Relaxed structures: Re(0001) on ZrSiO4(100) (zircon structure)

The metal film is strained to fit the substrate, and the learned potential PET-MAD placed it. DFT then relaxed the substrate's upper half and the film's two nearest planes, with the rest of the film rigid.

The substrate's slab alone (48 O, 12 Si and 12 Zr atoms), relaxed in r2SCAN+rVV10:
72
Lattice="5.9825 0 0 0 13.2147 0 0 0 28.6536" pbc="T T F"
O 2.499 1.651 5.501
O 3.483 4.954 5.5
O 2.499 8.258 5.501
O 3.483 11.562 5.5
O 4.843 0.46 6.547
O 4.842 2.841 6.546
O 1.14 3.763 6.546
O 1.141 6.144 6.547
O 4.843 7.068 6.547
O 4.842 9.449 6.546
O 1.14 10.371 6.546
O 1.141 12.751 6.547
Si 3.704 1.65 6.563
Si 2.279 4.953 6.563
Si 3.704 8.258 6.563
Si 2.279 11.561 6.563
Zr 0.819 1.65 6.723
Zr 5.163 4.954 6.722
Zr 0.819 8.258 6.723
Zr 5.163 11.561 6.722
O 2.723 1.651 7.91
O 3.261 4.954 7.909
O 2.723 8.258 7.91
O 3.261 11.562 7.909
O 0.336 1.653 8.768
O 5.646 4.955 8.768
O 0.336 8.26 8.768
O 5.646 11.562 8.768
O 4.164 0.434 9.986
Zr 2.243 1.652 9.986
Si 5.235 1.652 9.986
O 4.164 2.87 9.986
O 1.819 3.737 9.986
Si 0.748 4.956 9.986
Zr 3.739 4.956 9.986
O 1.819 6.174 9.986
O 4.164 7.041 9.986
Zr 2.243 8.259 9.986
Si 5.235 8.259 9.986
O 4.164 9.478 9.986
O 1.819 10.345 9.986
Si 0.748 11.563 9.986
Zr 3.739 11.563 9.986
O 1.819 12.781 9.986
O 0.337 1.652 11.204
O 5.645 4.956 11.204
O 0.337 8.259 11.204
O 5.645 11.563 11.204
O 2.724 1.651 12.06
O 3.259 4.956 12.06
O 2.724 8.259 12.06
O 3.259 11.564 12.06
Zr 0.819 1.65 13.249
Zr 5.164 4.953 13.25
Zr 0.819 8.257 13.249
Zr 5.164 11.56 13.25
O 4.842 0.46 13.425
Si 3.704 1.65 13.406
O 4.843 2.841 13.423
O 1.139 3.764 13.422
Si 2.279 4.953 13.407
O 1.141 6.144 13.424
O 4.842 7.067 13.425
Si 3.704 8.258 13.406
O 4.843 9.448 13.423
O 1.139 10.371 13.422
Si 2.279 11.56 13.407
O 1.141 12.751 13.424
O 2.499 1.649 14.469
O 3.484 4.951 14.47
O 2.499 8.257 14.469
O 3.484 11.558 14.47

The strained film alone (48 Re atoms), relaxed in r2SCAN+rVV10:
48
Lattice="5.9825 0 0 0 13.2147 0 0 0 28.6536" pbc="T T F"
Re 0.819 0.675 16.871
Re 3.81 0.675 16.871
Re 2.314 2.877 16.87
Re 5.306 2.877 16.871
Re 0.818 5.08 16.871
Re 3.81 5.079 16.871
Re 2.315 7.282 16.871
Re 5.305 7.282 16.871
Re 0.819 9.484 16.871
Re 3.81 9.485 16.87
Re 2.314 11.687 16.871
Re 5.306 11.687 16.871
Re 2.314 0.075 18.974
Re 5.306 0.075 18.974
Re 0.819 2.277 18.974
Re 3.81 2.277 18.974
Re 2.314 4.48 18.974
Re 5.306 4.48 18.974
Re 0.819 6.683 18.974
Re 3.81 6.682 18.974
Re 2.315 8.885 18.974
Re 5.305 8.885 18.974
Re 0.819 11.087 18.974
Re 3.81 11.087 18.974
Re 0.819 0.628 21.195
Re 3.811 0.628 21.195
Re 2.315 2.831 21.195
Re 5.306 2.831 21.195
Re 0.819 5.033 21.195
Re 3.811 5.033 21.195
Re 2.315 7.236 21.195
Re 5.306 7.236 21.195
Re 0.819 9.438 21.195
Re 3.811 9.438 21.195
Re 2.315 11.641 21.195
Re 5.306 11.641 21.195
Re 0.819 2.097 23.42
Re 3.811 2.097 23.42
Re 2.315 4.299 23.42
Re 5.306 4.299 23.42
Re 0.819 6.502 23.42
Re 3.811 6.502 23.42
Re 2.315 8.704 23.42
Re 5.306 8.704 23.42
Re 0.819 10.907 23.42
Re 3.811 10.907 23.42
Re 2.315 13.109 23.42
Re 5.306 13.109 23.42
